Relaxed structures from a DFT study of gaseous MoSF4; name: tetrafluorosulfidomolybdenum

They can include metastable forms and fragments. An ion may have rearranged or come apart. Learned potentials proposed many of the starting structures.

The neutral form of MoSF4 (4 F, 1 Mo and 1 S atoms, singlet), relaxed in ωB97X-D3(BJ):
6
pbc="F F F"
Mo 0 0.007 0.009
S -0.021 -1.3 -1.562
F -0.824 -0.874 1.393
F 1.568 -0.325 0.906
F 0.834 1.52 -0.618
F -1.557 0.972 -0.128

The cation of MoSF4 (4 F, 1 Mo and 1 S atoms, charge +1, doublet), relaxed in ωB97X-D3(BJ):
6
pbc="F F F"
Mo 0.421 0.11 0.461
S -0.504 -0.788 -1.289
F -0.732 -0.246 1.776
F 1.889 -0.919 0.519
F 0.76 1.787 -0.047
F -1.834 0.056 -1.419

The anion of MoSF4 (4 F, 1 Mo and 1 S atoms, charge -1, doublet), relaxed in ωB97X-D3(BJ):
6
pbc="F F F"
Mo -0.002 -0.047 -0.046
S -0.066 -1.541 -1.517
F -0.809 -0.709 1.548
F 1.615 -0.216 0.946
F 0.842 1.501 -0.767
F -1.581 1.013 -0.165
